Relaxed structures: P63/mcm Ta5N6(0001) on P42/mnm GeO2(101)

2 cells of Ta5N6(0001) on 2 of GeO2(101), with [11-20] along [10-1]; the film is strained by +1.6% and −1.8% in the plane and +0.1% along its normal. The learned potential PET-MAD placed the film on the substrate, for up to three pairs of terminations. DFT then relaxed up to 6 Å on each side of the interface, with the rest of the substrate held and the rest of the film rigid, and the same atoms of each slab alone.

The interface (32 Ge, 36 N, 64 O and 30 Ta atoms), relaxed in r2SCAN+rVV10:
162
Lattice="0 5.2558 0 -8.7991 0 0 0 0 50.4" pbc="T T F"
O -8.069 1.678 7.491
O -3.669 1.678 7.491
O -7.333 4.305 7.493
O -2.934 4.305 7.493
Ge -8.42 0.202 8.364
Ge -4.02 0.202 8.364
Ge -6.985 2.829 8.364
Ge -2.585 2.829 8.364
O -5.823 1.628 9.047
O -1.423 1.628 9.047
O -5.18 4.257 9.053
O -0.781 4.257 9.053
O -7.878 0.387 10.089
O -3.478 0.387 10.089
O -7.521 3.014 10.089
O -3.121 3.014 10.089
Ge -6.556 1.548 10.777
Ge -2.156 1.548 10.777
Ge -4.444 4.176 10.778
Ge -0.044 4.176 10.778
O -5.72 0.058 11.527
O -1.32 0.058 11.527
O -5.28 2.686 11.527
O -0.88 2.686 11.527
O -7.451 1.473 12.447
O -3.052 1.473 12.447
O -7.947 4.1 12.447
O -3.547 4.1 12.447
Ge -4.4 2.609 13.187
Ge 0 2.609 13.187
Ge -6.599 5.237 13.187
Ge -2.2 5.237 13.187
O -5.255 1.106 13.923
O -0.856 1.106 13.923
O -5.744 3.734 13.923
O -1.344 3.734 13.923
O -7.943 2.539 14.859
O -3.544 2.539 14.859
O -7.455 5.167 14.859
O -3.055 5.167 14.859
Ge -4.4 1.036 15.594
Ge 0 1.036 15.594
Ge -6.599 3.664 15.594
Ge -2.2 3.664 15.594
O -5.744 2.161 16.329
O -1.344 2.161 16.329
O -5.255 4.789 16.329
O -0.856 4.789 16.329
O -7.943 0.966 17.266
O -3.544 0.966 17.266
O -7.455 3.594 17.266
O -3.055 3.594 17.266
Ge -6.599 2.091 18.001
Ge -2.2 2.091 18.001
Ge -4.4 4.719 18.001
Ge 0 4.719 18.001
O -5.744 0.588 18.736
O -1.344 0.588 18.736
O -5.255 3.216 18.736
O -0.856 3.216 18.736
O -7.455 2.021 19.673
O -3.055 2.021 19.673
O -7.943 4.649 19.673
O -3.544 4.649 19.673
Ge -6.599 0.518 20.408
Ge -2.2 0.518 20.408
Ge -4.4 3.146 20.408
Ge 0 3.146 20.408
O -0.86 1.641 21.134
O -1.33 4.283 21.146
O -5.293 1.67 21.161
O -5.731 4.289 21.159
O -7.469 0.437 22.069
O -3.089 0.436 22.056
O -7.915 3.05 22.051
O -3.557 3.077 22.085
Ge -8.792 1.55 22.804
Ge -4.448 1.565 22.804
Ge -6.603 4.22 22.83
Ge -2.176 4.238 22.8
O -1.324 2.707 23.487
O -5.297 0.104 23.608
O -0.933 0.142 23.618
O -5.685 2.782 23.682
O -3.561 1.494 24.401
O -7.582 4.119 24.379
O -7.95 1.556 24.458
O -3 4.084 24.505
Ge -2.192 2.523 25.073
Ge -6.74 2.641 25.215
Ge -4.235 5.239 25.285
Ge -8.734 5.216 25.403
O -0.904 3.308 26.116
O -6.1 1.345 26.304
O -2.451 1.467 26.49
O -6.58 3.83 26.551
Ta -5.855 5.208 27.649
Ta -1.374 2.437 27.853
N -7.167 0.668 28.938
N -4.381 0.69 28.926
N -2.751 3.291 28.928
N -1.313 0.785 28.978
N -8.719 3.321 28.958
N -5.71 3.48 29.006
Ta -2.863 1.538 30.218
Ta -8.599 1.593 30.228
Ta -5.758 1.688 30.181
Ta -7.245 4.172 30.196
Ta -4.206 4.228 30.183
Ta -1.353 4.307 30.205
N -7.193 0.711 31.558
N -4.279 0.731 31.556
N -1.341 0.739 31.575
N -2.799 3.341 31.556
N -8.675 3.369 31.574
N -5.731 3.376 31.573
Ta -1.327 2.471 32.703
Ta -5.719 5.112 32.697
Ta -4.29 2.483 32.764
Ta -8.678 5.103 32.779
N -8.697 1.577 34.034
N -5.708 1.574 34.035
N -2.804 1.634 34.042
N -4.297 4.205 34.034
N -1.309 4.202 34.035
N -7.204 4.261 34.042
Ta -4.231 0.693 35.377
Ta -1.373 0.7 35.376
Ta -7.206 0.767 35.377
Ta -8.631 3.321 35.377
Ta -5.772 3.328 35.376
Ta -2.807 3.395 35.377
N -8.698 1.574 36.719
N -5.709 1.576 36.715
N -2.804 1.629 36.71
N -4.298 4.202 36.719
N -1.309 4.204 36.715
N -7.204 4.257 36.71
Ta -4.274 2.479 38.01
Ta -1.335 2.485 37.994
Ta -8.673 5.107 38.01
Ta -5.734 5.113 37.994
N -7.186 0.719 39.267
N -4.294 0.741 39.258
N -1.329 0.762 39.257
N -2.786 3.347 39.267
N -8.694 3.369 39.258
N -5.729 3.39 39.257
Ta -8.616 1.601 40.581
Ta -2.839 1.573 40.578
Ta -5.75 1.677 40.589
Ta -7.238 4.201 40.578
Ta -4.216 4.229 40.581
Ta -1.351 4.305 40.589
N -7.165 0.701 41.936
N -4.314 0.719 41.932
N -1.322 0.808 41.942
N -8.714 3.347 41.932
N -2.766 3.329 41.936
N -5.722 3.436 41.942
Ta -1.335 2.486 42.85
Ta -5.735 5.114 42.85

The strained slab of P63/mcm Ta5N6(0001) alone (36 N and 30 Ta atoms), relaxed in r2SCAN+rVV10:
66
Lattice="0 5.2558 0 -8.7991 0 0 0 0 28" pbc="T T F"
Ta -1.347 2.466 6.561
Ta -5.747 5.094 6.561
N -7.194 0.683 7.475
N -4.314 0.711 7.472
N -1.332 0.773 7.473
N -8.713 3.339 7.472
N -2.795 3.311 7.475
N -5.731 3.401 7.473
Ta -2.856 1.548 8.814
Ta -8.615 1.584 8.818
Ta -5.763 1.666 8.811
Ta -7.255 4.176 8.814
Ta -4.216 4.212 8.818
Ta -1.364 4.294 8.811
N -1.335 0.746 10.143
N -5.735 3.374 10.143
N -7.199 0.668 10.153
N -4.311 0.719 10.15
N -8.71 3.347 10.15
N -2.799 3.296 10.153
Ta -1.325 2.447 11.375
Ta -4.311 2.459 11.418
Ta -8.711 5.087 11.418
Ta -5.724 5.075 11.375
N -8.708 1.558 12.658
N -5.719 1.555 12.659
N -2.815 1.615 12.666
N -7.215 4.242 12.666
N -4.308 4.186 12.658
N -1.32 4.183 12.659
Ta -7.217 0.748 14.001
Ta -4.242 0.674 14.001
Ta -1.384 0.681 14
Ta -8.642 3.302 14.001
Ta -5.783 3.309 14
Ta -2.817 3.376 14.001
N -8.709 1.555 15.343
N -5.719 1.556 15.339
N -2.815 1.61 15.335
N -7.215 4.237 15.335
N -4.309 4.183 15.343
N -1.32 4.184 15.339
Ta -4.285 2.46 16.634
Ta -1.346 2.466 16.618
Ta -8.684 5.088 16.634
Ta -5.745 5.094 16.618
N -7.196 0.7 17.891
N -4.305 0.722 17.882
N -1.34 0.743 17.881
N -8.704 3.35 17.882
N -2.797 3.327 17.891
N -5.739 3.371 17.881
Ta -8.627 1.582 19.205
Ta -2.85 1.554 19.202
Ta -5.761 1.657 19.213
Ta -7.249 4.182 19.202
Ta -4.227 4.21 19.205
Ta -1.361 4.285 19.213
N -7.176 0.682 20.56
N -4.325 0.699 20.556
N -1.333 0.789 20.566
N -8.725 3.327 20.556
N -2.777 3.31 20.56
N -5.733 3.417 20.566
Ta -1.346 2.467 21.474
Ta -5.746 5.095 21.474
